Relaxed structures: Si0.96875Ge0.03125/Si0.125Ge0.875 on Si(001)

Each layer is strained to the substrate's lattice, and an alloy is one quasirandom cell.

A superlattice of the two layers (Ge42Si54), relaxed in r2SCAN:
96
Lattice="7.682 0 0 0 7.682 0 0 0 33.5942" pbc="T T T"
Si 3.842 0.024 0.681
Si 0.006 3.842 0.692
Si 3.835 3.817 0.664
Si 7.68 7.681 0.699
Si 1.924 0.003 2.034
Si 5.757 0.003 2.042
Si 1.926 3.837 2.038
Si 5.755 3.838 2.029
Si 1.921 1.916 3.395
Si 5.761 1.923 3.4
Si 1.925 5.765 3.39
Si 5.757 5.758 3.394
Si 0.003 5.764 4.748
Si 0.003 1.917 4.754
Si 3.838 1.917 4.756
Si 3.838 5.765 4.755
Si 3.841 -0.001 6.121
Si 0.024 3.842 6.099
Si 3.817 3.841 6.101
Si 0 7.68 6.119
Si 1.92 -0.001 7.481
Si 5.762 -0.001 7.482
Si 1.92 3.841 7.479
Ge 5.762 3.841 7.481
Si 1.921 1.92 8.841
Si 1.921 5.761 8.841
Si 5.761 1.896 8.862
Si 5.761 5.785 8.862
Si 0.004 1.917 10.206
Si 3.838 1.918 10.21
Si 0.004 5.764 10.206
Si 3.838 5.763 10.209
Si 0.005 0 11.564
Si 3.843 3.841 11.569
Si 7.68 3.841 11.562
Si 3.837 7.681 11.568
Si 1.916 3.842 12.923
Si 5.767 3.842 12.933
Si 1.919 7.68 12.924
Si 5.764 7.68 12.916
Si 1.914 1.918 14.276
Si 5.769 1.91 14.282
Si 1.914 5.764 14.283
Si 5.769 5.771 14.289
Si 0.005 1.892 15.644
Si 3.838 1.914 15.617
Si 3.838 5.768 15.622
Si 0.004 5.79 15.654
Si 0.025 0.007 17.042
Ge 3.814 0.001 17.031
Ge 0.001 3.836 17.019
Ge 3.84 3.839 17.005
Si 1.899 0.007 18.444
Ge 5.784 0.006 18.444
Ge 1.925 3.837 18.468
Ge 5.757 3.836 18.467
Ge 1.944 1.889 19.899
Ge 5.737 1.915 19.923
Ge 1.917 5.795 19.875
Ge 5.764 5.767 19.9
Ge 0.004 1.917 21.342
Si 3.835 1.914 21.338
Ge 0.005 5.766 21.349
Ge 3.835 5.769 21.34
Ge 0 0.006 22.802
Ge 3.84 0.029 22.771
Ge 0.004 3.835 22.796
Ge 3.836 3.813 22.766
Ge 1.929 0.009 24.24
Ge 5.753 0.009 24.239
Ge 1.925 3.832 24.245
Ge 5.757 3.833 24.244
Ge 1.943 1.917 25.711
Ge 5.739 1.913 25.717
Ge 1.92 5.765 25.682
Ge 5.762 5.769 25.688
Si 3.838 1.914 27.129
Ge 3.838 5.766 27.132
Ge 0.004 1.889 27.154
Ge 0.004 5.795 27.155
Ge 3.84 3.811 28.544
Si 0.025 0.006 28.597
Ge 3.813 0.028 28.567
Ge 0 3.838 28.574
Si 1.903 0.011 29.988
Ge 5.779 0.01 29.987
Ge 1.929 3.832 30.013
Ge 5.752 3.83 30.012
Ge 1.943 1.888 31.449
Ge 1.922 5.795 31.414
Ge 5.759 5.767 31.438
Ge 5.736 1.914 31.473
Ge 0.004 1.916 32.897
Si 3.835 1.909 32.889
Ge 0.004 5.765 32.887
Ge 3.835 5.771 32.888
